Relaxed surfaces of Rb4As2S5 (Cc)

Miller indices refer to the conventional cell with roughly a = 18.7 Å, b = 7.7 Å, c = 18.3 Å, beta = 145.6°. A slab's termination, or an adsorbate's site, needn't be the most stable one. Unless it was free, the lattice is the bulk crystal's, which may come from another functional.

A (100) slab (8 As, 16 Rb and 20 S atoms), relaxed in r2SCAN with the first 22 atoms held:
44
Lattice="7.7131 0 0 0 18.2861 0 0 0 24.8853" pbc="T T F"
Rb 3.67 7.819 10.335
Rb 4.043 16.962 10.335
S 5.941 5.33 10.721
As 0.063 6.562 10.729
S 1.772 14.473 10.721
As 7.65 15.705 10.729
S 1.644 5.023 11.05
S 6.069 14.166 11.05
Rb 0.021 1.94 11.641
Rb 7.692 11.083 11.641
As 4.019 1.453 13.245
As 3.695 10.596 13.245
Rb 3.95 5.151 13.468
Rb 3.764 14.294 13.468
S 3.312 8.357 13.763
S 4.401 17.5 13.763
Rb 0.134 4.9 14.179
Rb 7.579 14.043 14.179
S 2.182 2.063 14.312
S 5.685 2.443 14.335
S 5.531 11.206 14.312
S 2.029 11.586 14.335
As 7.635 0.064 7.957
As 0.078 9.207 7.957
Rb 0.002 3.78 8.25
Rb 7.711 12.923 8.25
S 0.487 6.961 8.497
S 7.226 16.104 8.497
S 5.967 1.079 8.995
S 1.746 10.223 8.995
S 1.706 0.723 9.075
S 6.008 9.866 9.075
Rb 3.781 3.091 9.678
Rb 3.932 12.234 9.678
Rb 0.18 8.942 15.371
Rb 7.533 18.085 15.371
S 5.619 6.563 15.957
S 2.094 15.706 15.957
As 3.804 7.81 16.053
As 3.91 16.953 16.053
S 2.157 6.355 16.289
S 5.556 15.498 16.289
Rb 3.942 3.67 16.841
Rb 3.771 12.813 16.841

A (100) slab (8 As, 16 Rb and 20 S atoms), relaxed in r2SCAN with the first 14 atoms held:
44
Lattice="7.7131 0 0 0 18.2861 0 0 0 26.4891" pbc="T T F"
Rb 7.527 0.031 11.938
Rb 0.186 9.174 11.938
S 5.629 6.684 12.325
As 3.794 7.917 12.333
S 2.084 15.827 12.325
As 3.92 17.06 12.333
S 2.213 6.378 12.654
S 5.5 15.521 12.654
Rb 3.835 3.295 13.245
Rb 3.878 12.438 13.245
As 7.551 2.808 14.848
As 0.162 11.951 14.848
Rb 7.62 6.506 15.072
Rb 0.093 15.649 15.072
Rb 7.513 0.932 8.21
As 3.961 1.311 9.253
As 3.778 10.559 9.474
Rb 3.818 5.263 9.922
Rb 3.936 14.202 9.902
S 4.409 17.457 9.969
S 3.354 8.35 10.064
S 2.097 2.022 10.226
S 5.594 2.466 10.236
S 2.104 11.62 10.466
S 5.558 11.255 10.587
Rb 7.657 13.39 11.627
Rb 0.012 4.389 11.674
S 7.134 0.544 15.219
S 0.537 9.788 15.263
S 1.735 3.276 15.834
Rb 4.04 15.331 15.849
S 5.871 3.75 15.897
S 6.05 12.609 15.934
S 1.852 12.973 15.918
Rb 3.484 10.305 17.026
Rb 4.115 1.189 17.232
Rb 3.666 5.683 17.299
S 5.763 8.092 17.259
S 1.809 17.074 17.425
As 7.696 0.013 17.526
As 7.57 9.249 17.605
S 6.088 16.816 17.841
S 1.452 7.822 17.965
Rb 0.132 14.122 18.469

A (110) slab (8 As, 16 Rb and 20 S atoms), relaxed in r2SCAN with the first 17 atoms held:
44
Lattice="10.1767 0 0 3.818 11.7699 0 0 0 27.7742" pbc="T T F"
S 2.643 7.857 11.796
S 5.485 1.783 11.933
Rb 3.692 4.697 12.004
Rb 10.705 10.562 11.969
S 6.953 9.758 12.878
S 10.587 3.808 12.968
Rb 9.804 7.036 13.373
Rb 2.705 1.272 13.59
Rb 7.307 3.365 14.185
Rb 3.986 9.418 14.485
S 10.945 9.496 15.213
S 4.168 3.939 15.323
S 8.815 0.736 15.914
As 10.504 11.558 15.917
Rb 7.764 9.071 16.105
As 3.384 5.819 16.179
S 8.552 5.751 16.247
Rb 6.689 6.02 8.574
Rb 13.661 11.565 8.559
S 3.556 6.054 8.903
S 6.812 0.511 8.98
As 3.223 8.082 9.669
S 5.395 8.999 9.685
As 6.251 2.396 9.943
Rb 10.76 5.445 9.895
Rb 7.575 11.41 9.939
S 1.334 2.112 10.133
S 8.646 8.096 10.35
S 8.201 3.569 10.478
As 6.707 8.106 11.442
As 9.838 2.253 11.562
Rb 10.927 3.234 16.19
S 5.736 11.649 16.452
S 5.233 7.138 16.742
As 3.823 11.622 17.616
As 6.908 5.862 17.758
S 9.844 11.304 18.009
Rb 4.016 2.266 18.092
Rb 11.039 8.181 18.135
S 2.55 5.254 18.164
S 10.615 1.404 19.114
S 7.767 7.323 19.202
Rb 9.68 4.529 19.43
Rb 6.537 10.323 19.423

A (001) slab (16 As, 32 Rb and 40 S atoms), relaxed in r2SCAN with the first 48 atoms held:
88
Lattice="10.1767 0 0 -4.3307 14.2757 0 0 0 36.4608" pbc="T T F"
Rb 9.291 0.507 13.09
Rb 2.037 7.645 13.09
Rb -0.002 4.269 13.537
Rb 2.921 11.407 13.537
S 3.179 4.841 14.343
S 6.102 11.979 14.343
S 2.13 1.485 14.575
Rb 6.397 5.514 14.629
S 5.053 8.623 14.575
Rb -0.857 12.652 14.629
As 6.197 1.698 15.009
As -1.057 8.836 15.009
S 8.141 2.61 15.608
S 0.887 9.748 15.608
S -0.813 6.753 15.708
S 2.11 13.891 15.708
As 2.738 3.221 15.801
As 5.661 10.359 15.801
S 4.867 2.763 16.631
S -2.387 9.901 16.631
Rb 0.016 0.017 16.854
Rb 2.939 7.154 16.854
Rb -1.243 4.532 18.23
Rb 1.68 11.67 18.23
Rb 6.925 1.231 18.678
Rb -0.329 8.369 18.678
S 1.537 5.73 19.483
S 4.46 12.868 19.483
S 0.22 1.72 19.716
S 3.143 8.857 19.716
Rb 3.358 2.993 19.769
Rb 6.281 10.131 19.769
As 5.893 5.854 20.149
As -1.361 12.991 20.149
S 6.638 3.84 20.749
S -0.615 10.978 20.749
S 4.604 0.03 20.849
S 7.527 7.168 20.849
As 9.612 0.056 20.941
As 2.359 7.194 20.941
S 4.198 6.028 21.771
S -3.056 13.165 21.771
Rb -0.257 4.249 21.994
Rb 2.666 11.387 21.994
Rb 5.855 1.914 23.371
Rb -1.398 9.052 23.371
Rb 6.739 5.676 23.818
Rb -0.515 12.814 23.818
Rb 5.063 10.491 8.212
Rb 3.267 6.591 8.393
Rb 0.368 0.279 8.688
S 6.351 7.7 9.059
S -2.335 11.573 9.225
S 3.497 0.416 9.547
S 5.298 4.412 9.667
As 2.003 11.601 9.782
As -0.889 4.765 9.924
Rb -0.718 8.691 9.973
S 2.656 9.52 10.256
Rb 6.42 1.467 10.426
S 3.78 12.805 10.442
S 1.013 5.746 10.512
S -0.639 2.672 10.682
As 5.894 6.253 10.694
As -1.5 12.972 10.721
Rb 2.828 3.05 11.526
S 0.433 11.85 11.478
S 8.014 5.842 11.567
Rb 6.052 9.947 11.739
Rb 2.91 7.221 24.519
S -0.239 6.282 24.796
S 2.704 13.352 24.78
S 8.738 2.974 25.016
S 1.349 10.092 24.967
As 2.671 3.285 25.225
As 5.41 10.114 25.285
Rb -4.278 14.165 25.301
S 3.129 1.178 25.647
S -2.84 11.159 25.553
S 4.598 4.279 25.762
S 5.855 8.045 26.017
As 2.159 11.742 26.235
As -0.7 4.66 26.262
Rb 6.147 1.562 26.958
Rb -1.209 8.767 26.983
S 1.388 4.011 27.058
S 4.16 10.962 27.06
Rb 3.804 6.404 27.963
